Relaxed point defects in Ba2ZrO4 (I4/mmm)

Each is one defect in a periodic cell, named by the atoms that it adds and removes. Nearby atoms may have rearranged, and its site needn't be the most stable one. Unless it was free, the lattice is the bulk crystal's, which may come from another functional.

Zr in place of one Ba atom (Ba17O36Zr10, charge +1, atomic moments summing to 0.6 μB), loosely relaxed in r2SCAN:
63
Lattice="-6.2947 -6.2947 -6.7371 -6.2947 6.2947 -6.7371 6.2947 -6.2947 -6.7371" pbc="T T T"
O -6.293 -6.106 -17.648
Zr -6.295 -5.451 -15.734
O -4.433 -4.537 -15.653
O -4.033 -8.532 -15.575
Ba -2.119 -10.457 -15.458
Ba -2.119 -6.333 -15.459
Ba -2.077 -2.081 -15.456
Ba -6.295 -1.968 -15.48
O -6.294 -4.392 -13.684
O -2.125 -4.182 -13.561
O -8.35 -2.148 -13.588
O -4.239 -2.148 -13.587
O -2.088 -8.417 -13.451
O 0 -10.501 -13.416
O -4.119 -6.318 -13.39
Zr -4.192 -4.217 -13.424
O -10.518 -0.01 -13.358
O -2.072 -0.01 -13.358
O 0 -2.05 -13.311
Ba -2.147 -10.427 -11.544
Ba -2.08 -6.326 -11.499
Ba -6.295 -2.059 -11.486
O 0.001 -8.252 -11.37
O -8.294 -4.176 -11.401
O -4.294 -4.176 -11.401
O 0 -4.24 -11.379
Ba -10.511 -2.049 -11.436
Ba -2.076 -2.047 -11.436
O -8.369 -0.116 -11.37
O -4.223 -0.116 -11.37
O -6.294 -2.121 -8.851
O -1.862 1.757 -8.915
O -2.159 -6.302 -8.847
O 2.157 -6.303 -8.846
O -2.264 -2.241 -8.838
O -6.294 2.283 -8.839
Ba -4.178 -4.163 -8.721
Ba -0.001 -4.14 -8.72
Ba -4.177 -0.037 -8.722
Ba -4.218 4.214 -8.719
Zr -6.295 -6.275 -6.781
O -0.001 -6.289 -6.775
Zr -2.071 -2.073 -6.778
Zr 2.07 -2.072 -6.778
O -6.295 0.03 -6.825
O -4.17 2.112 -6.824
Zr -2.098 -6.288 -6.736
Zr 2.097 -6.287 -6.736
O -2.107 -4.225 -6.715
O 2.107 -4.225 -6.716
O 0 -2.199 -6.679
Zr -6.295 -2.075 -6.747
O -4.206 -2.122 -6.714
O -2.175 -0.023 -6.653
Zr -6.294 2.116 -6.741
Zr -2.102 2.078 -6.687
Ba 0 -4.189 -4.753
Ba -4.147 -4.132 -4.808
Ba -4.213 -0.032 -4.762
Ba 0.001 -0.046 -4.806
O -2.118 -2.15 -4.615
O 2.118 -2.149 -4.615
O -0.001 -0.075 -2.047

Ba in place of one O atom (Ba19O35Zr9, charge -4), loosely relaxed in r2SCAN:
63
Lattice="-6.2947 -6.2947 -6.7371 -6.2947 6.2947 -6.7371 6.2947 -6.2947 -6.7371" pbc="T T T"
Ba -6.324 -4.206 -17.041
O -4.168 -8.419 -15.636
O -3.893 -4.196 -15.633
Ba -2.021 -6.338 -15.444
Ba -2.022 -2.057 -15.442
O -6.294 -4.194 -13.815
Zr -8.38 -4.196 -13.589
Zr -4.205 -4.196 -13.588
Zr -4.188 -8.373 -13.503
O -2.126 -8.43 -13.458
O -4.188 -6.288 -13.539
O -8.395 -2.1 -13.547
O -4.187 -2.105 -13.539
Zr 0 -12.369 -13.43
Zr 0.001 -8.614 -13.43
O -2.088 -4.197 -13.41
Ba -2.064 -6.312 -11.565
Ba -2.061 -2.08 -11.564
Ba -6.293 -6.256 -11.515
O -8.214 -4.193 -11.453
O -4.372 -4.196 -11.456
Ba -6.294 -2.131 -11.514
O 0.028 -8.063 -11.386
O -0.002 -4.198 -11.371
O 0.034 -0.335 -11.391
O -8.293 -0.082 -11.385
O -4.317 -0.107 -11.381
O -6.295 -6.291 -8.882
O -2.105 -6.262 -8.898
O 2.125 -6.276 -8.9
O -6.299 -2.111 -8.879
O -2.106 -2.138 -8.897
O -6.29 2.097 -8.897
O -2.421 2.102 -8.884
Ba -4.177 -4.197 -8.79
Ba -0.005 -4.199 -8.763
Ba 4.178 -4.201 -8.786
Ba 0.008 -0.434 -8.651
Ba -4.266 -0.04 -8.715
Ba -4.262 4.235 -8.716
Ba 0.013 -7.963 -8.645
Zr -2.107 -6.316 -6.772
O -0.001 -6.26 -6.764
Zr 2.107 -6.316 -6.767
O -1.941 -4.197 -6.792
O 1.922 -4.197 -6.816
Zr -2.107 -2.077 -6.771
O -0.001 -2.135 -6.762
O -6.29 -0.003 -6.842
O -2.102 0.004 -6.806
Zr -6.291 2.096 -6.759
O -6.288 4.195 -6.843
O 4.168 -6.258 -6.72
O -4.162 -6.248 -6.736
O -4.163 -2.145 -6.734
O -4.203 2.097 -6.659
Ba 3.584 -4.198 -4.862
Ba -3.639 -4.194 -4.84
Ba -0.005 -4.196 -4.787
Ba -4.223 -0.012 -4.832
Ba -4.219 4.207 -4.83
O -1.994 -2.016 -4.647
O 1.982 -1.987 -4.644

Ba in place of one O atom (Ba19O35Zr9), relaxed in r2SCAN:
63
Lattice="-6.2947 -6.2947 -6.7371 -6.2947 6.2947 -6.7371 6.2947 -6.2947 -6.7371" pbc="T T T"
Zr -6.295 -6.288 -20.195
Ba -6.294 -4.291 -16.836
O -3.843 -4.162 -15.651
Ba -2.102 -6.323 -15.457
Ba -2.079 -2.118 -15.455
O -6.295 -4.248 -13.979
O -4.189 -6.323 -13.554
Zr -4.224 -4.223 -13.609
Zr 0 -4.226 -13.468
O -8.354 -2.112 -13.531
O -4.235 -2.113 -13.529
O -10.486 -0.02 -13.474
Zr -8.397 -0.032 -13.488
Zr -4.192 -0.033 -13.487
O -2.103 -0.02 -13.475
O -2.101 -8.439 -13.441
Zr 0 -8.445 -13.382
O -2.101 -4.207 -13.419
O 0 -2.074 -13.393
O 0.001 -10.539 -13.024
Ba -6.295 -6.287 -11.509
Ba -2.118 -6.298 -11.537
O -8.223 -4.209 -11.469
O -4.366 -4.212 -11.469
Ba -2.166 -2.184 -11.516
Ba -6.295 -2.136 -11.49
O -0.001 -4.267 -11.36
O -8.297 -0.068 -11.376
O -4.293 -0.069 -11.375
O -0.001 -8.076 -11.32
O -2.109 -6.243 -8.872
O 2.109 -6.245 -8.872
O -2.139 -2.242 -8.852
O 2.137 -2.243 -8.852
O -2.45 2.134 -8.914
O -6.294 -6.146 -8.78
Ba -4.197 -4.203 -8.771
Ba 4.197 -4.204 -8.77
O -6.297 -2.326 -8.773
O -6.293 2.179 -8.846
Ba 0 -7.909 -8.694
Ba 0 -4.213 -8.727
Ba -4.191 -0.027 -8.719
Ba -4.216 4.177 -8.719
Ba -0.002 -0.564 -8.637
Zr -2.072 2.072 -6.871
O -2.022 -4.232 -6.756
O 2.022 -4.233 -6.756
O -6.295 -0.024 -6.846
O -2.108 -0.026 -6.815
O 0 -6.249 -6.75
O 0 -2.216 -6.703
O -4.195 -2.143 -6.706
Zr -2.111 -2.123 -6.731
Zr 2.111 -2.124 -6.731
O -4.194 2.089 -6.681
Ba -3.733 -4.261 -4.885
Ba 3.732 -4.264 -4.885
Ba 0.001 -4.22 -4.761
Ba -4.179 -0.004 -4.799
Ba -4.129 4.11 -4.78
O -2.018 -2.064 -4.627
O 2.016 -2.067 -4.628

Ba in place of one O atom (Ba19O35Zr9, charge -3, atomic moments summing to 0.5 μB), loosely relaxed in r2SCAN:
63
Lattice="-6.2947 -6.2947 -6.7371 -6.2947 6.2947 -6.7371 6.2947 -6.2947 -6.7371" pbc="T T T"
Ba -6.338 -4.206 -17.051
O -3.91 -4.167 -15.645
Ba -2.037 -6.318 -15.44
Ba -2.035 -2.062 -15.438
O -6.295 -4.193 -13.811
O -4.191 -6.285 -13.561
Zr -8.384 -4.193 -13.592
Zr -4.205 -4.192 -13.59
O -8.387 -2.096 -13.551
Zr -4.193 -8.372 -13.506
O -2.126 -8.414 -13.463
O -4.195 -2.101 -13.535
Zr 0 -12.417 -13.415
Zr 0.001 -8.557 -13.415
O -2.09 -4.194 -13.431
Ba -2.081 -6.31 -11.57
Ba -2.079 -2.078 -11.569
Ba -6.294 -6.247 -11.514
O -8.249 -4.197 -11.452
O -4.333 -4.2 -11.454
Ba -6.294 -2.138 -11.515
O -4.311 -8.267 -11.382
O 0.04 -8.049 -11.369
O -0.002 -4.197 -11.378
O 0.04 -0.351 -11.378
O -8.289 -0.075 -11.385
O -4.328 -0.104 -11.378
O 2.126 -6.259 -8.901
O -6.301 -6.181 -8.855
O -2.097 -6.238 -8.899
O -6.299 -2.211 -8.853
O -2.102 -2.165 -8.899
O 2.124 -2.143 -8.903
O -6.287 2.093 -8.901
O -2.416 2.115 -8.894
Ba -4.194 -4.195 -8.781
Ba 4.186 -4.194 -8.782
Ba -0.007 -4.199 -8.748
Ba -4.252 -0.021 -8.714
Ba -4.247 4.229 -8.714
Ba 0.019 -7.973 -8.644
Ba 0.006 -0.435 -8.644
O -6.289 4.208 -6.854
Zr -2.103 -6.314 -6.773
O -0.003 -6.26 -6.769
Zr 2.102 -6.31 -6.764
O -1.947 -4.195 -6.786
O 1.917 -4.193 -6.814
Zr -2.105 -2.076 -6.773
O -0.002 -2.132 -6.759
O -6.292 -0.014 -6.85
O -2.1 0.004 -6.823
Zr -6.292 2.102 -6.76
O -4.159 -6.255 -6.741
O 4.168 -6.267 -6.72
O -4.163 -2.131 -6.738
O -4.202 2.101 -6.675
Ba 3.572 -4.196 -4.876
Ba -3.637 -4.191 -4.845
Ba -0.014 -4.195 -4.795
Ba -4.208 -0.001 -4.839
Ba -4.209 4.209 -4.837
O -1.995 -2.012 -4.648

Ba in place of one Zr atom (Ba19O36Zr8), loosely relaxed in r2SCAN:
63
Lattice="-6.2947 -6.2947 -6.7371 -6.2947 6.2947 -6.7371 6.2947 -6.2947 -6.7371" pbc="T T T"
O -4.282 -4.136 -15.553
Ba -2.12 -6.295 -15.466
Ba -6.281 -6.296 -15.358
Ba -6.262 -2.132 -15.408
Ba -2.015 -2.01 -15.391
O -2.117 -8.32 -13.479
O -4.168 -6.297 -13.496
O -2.117 -4.268 -13.482
Zr -4.177 -4.174 -13.464
O -0.02 -2.287 -13.474
O -8.515 -2.063 -13.479
O -0.037 -10.309 -13.433
Zr -0.015 -8.341 -13.442
O -0.058 -6.297 -13.435
Zr -0.016 -4.255 -13.44
O -6.314 -4.141 -13.43
O -4.222 -2.097 -13.433
Zr -4.145 -0.003 -13.421
O -2.168 -0.005 -13.432
Zr -8.331 -0.003 -13.346
O -6.373 -0.003 -13.3
Ba -1.934 -10.632 -11.524
Ba -6.224 -6.298 -11.527
Ba -2.145 -6.298 -11.548
Ba -6.245 -2.156 -11.472
Ba -1.925 -1.97 -11.527
O -4.248 -4.183 -11.363
O -8.915 -0.005 -11.436
O -0.004 -8.304 -11.301
O -0.012 -4.275 -11.303
O -8.446 -4.071 -11.326
O -4.264 -0.003 -11.31
O -0.059 -0.021 -11.101
O -2.016 -6.291 -8.882
O -6.276 -2.003 -8.858
O -6.277 1.98 -8.861
O 1.896 -6.293 -8.788
Ba -4.155 -3.818 -8.837
O 2.016 -2.168 -8.815
O -2.126 -2.098 -8.806
O -2.13 2.091 -8.804
Ba -4.165 3.815 -8.831
Ba 4.276 -4.284 -8.651
Ba 0.032 -4.167 -8.67
Ba -4.192 -0.001 -8.686
O -3.407 -6.295 -8.32
Ba -5.652 -6.295 -6.862
O -2.22 -4.238 -6.736
O 2.076 -4.202 -6.693
O -0.018 -2.16 -6.694
Zr -2.099 -2.087 -6.668
Zr 2.118 -2.125 -6.725
O -4.195 -1.996 -6.704
O -4.195 1.984 -6.699
Zr -2.1 2.081 -6.667
O -2.052 -0.004 -6.627
Ba 0.055 -4.148 -4.733
Ba -4.218 -0.007 -4.692
Ba -4.236 -4.03 -4.625
O -2.158 -2.227 -4.59
O 2.049 -2.118 -4.624
Ba -4.238 4.026 -4.627
O -0.39 0.003 -2.397

Ba in place of one Zr atom (Ba19O36Zr8, charge +2), loosely relaxed in r2SCAN:
63
Lattice="-6.2947 -6.2947 -6.7371 -6.2947 6.2947 -6.7371 6.2947 -6.2947 -6.7371" pbc="T T T"
O -6.295 -6.224 -17.929
O -4.207 -8.345 -15.513
O -8.382 -4.199 -15.534
O -4.207 -4.201 -15.533
Ba -10.061 -2.188 -15.533
Ba -2.527 -2.191 -15.534
Ba -6.296 -2.147 -15.473
Ba -2.178 -6.305 -15.424
O -2.088 -8.433 -13.459
O -2.054 -4.085 -13.462
O -4.143 -6.286 -13.406
Zr -4.216 -4.226 -13.395
O -8.273 -2.125 -13.413
O -4.315 -2.125 -13.413
Zr -8.323 -0.028 -13.404
Zr -4.265 -0.029 -13.404
O -6.294 0.101 -13.365
O -6.294 -4.292 -13.325
Zr 0 -4.304 -13.324
O -0.001 -6.298 -13.218
O 0.001 -8.743 -11.479
Ba -2.161 -6.378 -11.46
Ba -6.294 -6.271 -11.382
O 0.003 -3.672 -11.442
Ba -10.325 -2.086 -11.353
Ba -6.294 -2.121 -11.379
Ba -2.262 -2.086 -11.353
O -4.195 -8.266 -11.3
O -4.075 -4.224 -11.314
O -8.407 -0.043 -11.302
O -4.18 -0.04 -11.302
O -1.905 -6.321 -8.857
O 1.902 -6.324 -8.858
O -6.303 2.027 -8.851
O -2.083 -2.053 -8.776
O -6.293 -1.695 -8.818
O -6.293 -5.072 -8.692
Ba -3.892 -4.186 -8.686
Ba 0 -4.197 -8.689
Ba 3.893 -4.187 -8.686
Ba -4.117 -0.01 -8.686
Ba 0 -0.03 -8.651
O -6.294 3.42 -8.291
O -6.293 -4.307 -7.391
O -4.008 -6.229 -6.88
O 4.009 -6.225 -6.883
Zr -6.294 -2.116 -6.827
Ba -6.294 5.648 -6.821
O -2.005 -4.168 -6.651
O 2.004 -4.168 -6.654
O -4.206 -2.139 -6.721
Zr -2.084 -2.101 -6.661
Zr 2.085 -2.1 -6.661
O -2.15 0.008 -6.672
Zr -2.078 2.068 -6.66
O -4.24 2.209 -6.729
O 0.001 -2.027 -6.627
Ba -4.305 -4.37 -4.791
Ba 4.304 -4.367 -4.791
Ba 0.002 -4.171 -4.769
Ba -4.133 -0.082 -4.724
O -2.094 -1.969 -4.562
O -2.219 2.068 -4.579

Ba in place of one Zr atom (Ba19O36Zr8, charge +1, atomic moments summing to 0.9 μB), loosely relaxed in r2SCAN:
63
Lattice="-6.2947 -6.2947 -6.7371 -6.2947 6.2947 -6.7371 6.2947 -6.2947 -6.7371" pbc="T T T"
O -4.124 -8.342 -15.551
O -8.39 -4.195 -15.551
O -4.197 -4.196 -15.551
Ba -10.129 -2.126 -15.564
Ba -2.459 -2.127 -15.564
Ba -2.124 -6.317 -15.407
Ba -6.296 -2.102 -15.437
Zr -4.173 -8.41 -13.462
O -2.062 -4.04 -13.461
O 0 -10.447 -13.434
Zr 0 -8.456 -13.421
O -2.092 -8.348 -13.43
O -4.156 -6.271 -13.435
Zr -8.38 -4.199 -13.415
O -6.294 -4.222 -13.403
Zr -4.207 -4.199 -13.415
O -8.297 -2.095 -13.433
O -4.292 -2.095 -13.434
Zr -8.335 0.002 -13.436
Zr -4.254 0.002 -13.436
O 0.001 -6.223 -13.325
Zr 0.001 -4.258 -13.325
Ba -2.153 -6.343 -11.46
O -4.162 -8.364 -11.358
O 0.001 -3.735 -11.405
Ba -10.297 -2.092 -11.356
Ba -6.293 -2.076 -11.418
Ba -2.293 -2.092 -11.355
O 0.001 -8.37 -11.313
O -4.125 -4.185 -11.323
O -8.315 -0.012 -11.298
O -4.275 -0.011 -11.298
O 0.001 -0.181 -11.116
O -6.296 -6.139 -9.099
O -6.296 2.055 -8.861
O -1.997 -6.312 -8.848
O 1.997 -6.313 -8.847
O -6.294 -1.979 -8.79
O -2.17 -2.05 -8.813
Ba 0 -4.172 -8.712
Ba -4.17 -0.024 -8.67
Ba -4.236 -4.241 -8.642
Ba 4.235 -4.242 -8.642
Ba 0.001 -0.009 -8.625
O -6.294 3.431 -8.275
Ba -6.294 5.741 -6.794
O -4.015 -6.172 -6.705
O 4.015 -6.172 -6.702
O 0 -6.143 -6.694
O -2.046 -4.159 -6.726
O 2.046 -4.159 -6.727
O -4.202 -2.054 -6.693
Zr -2.121 -2.116 -6.724
O 0.001 -2.05 -6.737
O -2.137 0.023 -6.699
O -4.231 2.255 -6.726
Ba -4.253 -4.286 -4.786
Ba 4.254 -4.284 -4.786
Ba 0.001 -4.152 -4.798
Ba 0 -0.057 -4.813
Ba -4.139 -0.047 -4.723
O -2.131 -2.07 -4.62
O -2.167 2.108 -4.586

Ba in place of one Zr atom (Ba19O36Zr8, charge +3, atomic moments summing to 0.9 μB), loosely relaxed in r2SCAN:
63
Lattice="-6.2947 -6.2947 -6.7371 -6.2947 6.2947 -6.7371 6.2947 -6.2947 -6.7371" pbc="T T T"
O -6.295 -6.085 -17.911
O -4.219 -8.367 -15.521
O -8.346 -4.211 -15.527
O -4.244 -4.215 -15.526
Ba -10.08 -2.235 -15.531
Ba -2.512 -2.239 -15.534
Ba -2.188 -6.31 -15.416
Ba -6.293 -2.186 -15.43
O -2.089 -8.45 -13.463
O -2.063 -4.13 -13.462
O -4.143 -6.312 -13.402
Zr -4.217 -4.241 -13.395
O -8.249 -2.141 -13.387
O -4.338 -2.141 -13.387
Zr -8.31 -0.037 -13.351
O -6.294 -4.336 -13.302
Zr 0.001 -4.295 -13.313
O -6.294 0.026 -13.328
Zr -4.279 -0.038 -13.348
O 0.001 -6.292 -13.217
O 0 -8.709 -11.471
Ba -2.154 -6.393 -11.47
O 0.001 -3.654 -11.434
Ba -6.294 -2.223 -11.351
Ba -10.337 -2.129 -11.369
Ba -2.25 -2.129 -11.367
O -4.201 -8.292 -11.313
O -4.075 -4.23 -11.312
O -8.547 -0.033 -11.31
O -4.038 -0.033 -11.309
O -1.861 -6.308 -8.834
O 1.865 -6.306 -8.832
O -2.074 -2.073 -8.783
O -6.293 -1.644 -8.818
O -6.29 2.157 -8.83
O -6.294 -4.997 -8.729
Ba -3.881 -4.177 -8.698
Ba -0.002 -4.153 -8.679
Ba 3.884 -4.174 -8.699
Ba -4.106 -0.013 -8.679
Ba 0 -0.037 -8.648
O -6.295 3.517 -8.182
O -6.294 -4.27 -7.403
O -3.971 -6.397 -7.153
O 3.97 -6.397 -7.163
Zr -6.294 -2.092 -6.825
Ba -6.296 5.779 -6.769
O -4.204 -2.155 -6.727
Zr -2.092 -2.111 -6.669
Zr 2.093 -2.11 -6.669
O -2.151 -0.017 -6.666
Zr -2.077 2.054 -6.658
O -4.23 2.165 -6.722
O -2.024 -4.208 -6.635
O 2.026 -4.209 -6.637
O 0.001 -2.092 -6.634
Ba -4.3 -4.315 -4.753
Ba 4.301 -4.316 -4.752
Ba 0.002 -4.122 -4.75
Ba -4.138 -0.099 -4.734
O -2.09 -1.996 -4.576
Ba 0.002 -0.002 -4.634
O -2.217 2.064 -4.575

O in place of one Ba atom (Ba17O37Zr9, charge +2), loosely relaxed in r2SCAN:
63
Lattice="-6.2947 -6.2947 -6.7371 -6.2947 6.2947 -6.7371 6.2947 -6.2947 -6.7371" pbc="T T T"
O -5.601 -6.289 -16.83
O -4.028 -4.033 -15.561
Ba -2.172 -6.299 -15.455
Ba -6.308 -2.112 -15.443
Ba -2.117 -2.109 -15.441
O -0.035 -6.295 -13.478
Zr -4.257 -4.239 -13.498
O -0.006 -10.523 -13.371
O -2.12 -8.423 -13.424
Zr -0.023 -8.389 -13.439
O -4.145 -6.294 -13.427
O -2.118 -4.169 -13.425
Zr -0.02 -4.204 -13.438
O -6.311 -4.098 -13.405
O -8.424 -2.098 -13.442
O -4.196 -2.097 -13.44
O -0.003 -2.068 -13.372
Zr -8.414 -0.002 -13.443
Zr -4.196 0 -13.441
O -10.538 -0.002 -13.318
O -2.068 0 -13.32
Ba -2.129 -6.295 -11.462
Ba -6.32 -2.098 -11.469
O -4.195 -4.188 -11.357
Ba -2.167 -2.153 -11.434
O -0.022 -8.373 -11.334
O -0.021 -4.216 -11.334
O -8.33 0.002 -11.338
O -4.255 -0.002 -11.332
O -0.171 0.002 -11.128
O -2.16 -6.299 -8.804
O 2.144 -6.294 -8.802
O -2.296 -2.275 -8.83
O 2.253 -2.264 -8.825
O -6.314 -2.16 -8.802
O -6.32 2.155 -8.803
O -2.289 2.27 -8.831
Ba -4.203 -4.18 -8.706
Ba -0.017 -4.185 -8.702
Ba 4.177 -4.183 -8.705
Ba -4.209 0.001 -8.709
Ba -4.203 4.172 -8.708
Zr -2.076 -2.053 -6.801
Zr 2.036 -2.056 -6.761
Zr -2.073 2.05 -6.801
O -0.01 -6.297 -6.74
O -2.129 -4.201 -6.703
O 2.098 -4.198 -6.704
O -0.019 -2.195 -6.671
O -4.22 -2.1 -6.696
O -2.175 -0.002 -6.705
O -4.218 2.097 -6.695
Ba -0.029 -0.001 -4.829
Ba -0.02 -4.199 -4.733
Ba -4.153 -4.13 -4.718
Ba 4.124 -4.144 -4.693
Ba -4.194 -0.006 -4.73
Ba -4.151 4.129 -4.717
O -2.153 -2.12 -4.627
O 2.096 -2.104 -4.62
O -2.154 2.115 -4.627
O -0.015 -0.003 -2.108
Zr -0.008 -0.001 -0.129

O in place of one Ba atom (Ba17O37Zr9), loosely relaxed in r2SCAN:
63
Lattice="-6.2947 -6.2947 -6.7371 -6.2947 6.2947 -6.7371 6.2947 -6.2947 -6.7371" pbc="T T T"
Ba -1.995 -6.335 -15.451
O -4.289 -4.459 -15.545
O -4.754 -5.841 -15.359
Ba -6.383 -2.083 -15.421
Ba -2.042 -2.057 -15.447
O -4.371 -6.218 -13.945
O -2.164 -4.252 -13.493
O -4.17 -2.118 -13.54
Zr -8.418 -0.003 -13.469
Zr -0.008 -8.395 -13.445
O -2.122 -8.326 -13.429
O 0.009 -6.295 -13.398
Zr -0.002 -4.188 -13.439
O -6.301 -4.047 -13.394
O -8.446 -2.078 -13.417
O -6.301 -0.002 -13.4
Zr -4.198 0.012 -13.418
Zr -4.224 -4.082 -13.278
O -4.226 -7.987 -11.468
O -0.022 0.012 -11.482
Ba -1.96 -10.579 -11.393
Ba -2.06 -6.328 -11.444
Ba -6.409 -2.046 -11.449
Ba -1.938 -1.95 -11.356
O -0.013 -8.492 -11.318
O -4.221 -4.396 -11.342
O -0.084 -4.129 -11.342
O -4.175 -0.162 -11.328
O -8.429 0.007 -11.335
O -2.012 -6.338 -8.834
O 2.04 -6.251 -8.795
O 2.215 -2.414 -8.81
O -2.308 -2.269 -8.821
O -6.312 -2.054 -8.823
O -6.325 2.063 -8.835
O -2.312 2.296 -8.826
Ba -4.224 4.21 -8.753
Ba -4.212 -4.171 -8.701
Ba -0.019 -4.212 -8.719
Ba 4.197 -4.233 -8.735
Ba -4.191 0.002 -8.699
O -4.214 -6.273 -6.819
O 4.174 -6.296 -6.751
O -6.308 -4.195 -6.797
Zr 2.063 -2.194 -6.784
Zr -2.09 -2.073 -6.79
Zr -2.102 2.086 -6.764
O -6.319 4.191 -6.77
O -2.14 -4.215 -6.706
O -0.02 -2.237 -6.693
O -4.226 -2.114 -6.668
O -2.185 0.001 -6.715
O -4.236 2.109 -6.67
O 2.123 -4.205 -6.491
Ba -4.232 -4.234 -4.809
Ba -0.083 -0.03 -4.814
Ba -0.107 -4.201 -4.737
Ba -4.178 0.003 -4.734
Ba -4.245 4.238 -4.673
O -2.142 -2.13 -4.602
O -2.128 2.101 -4.625
O -0.115 -0.072 -2.177
Zr -0.009 -0.004 -0.046
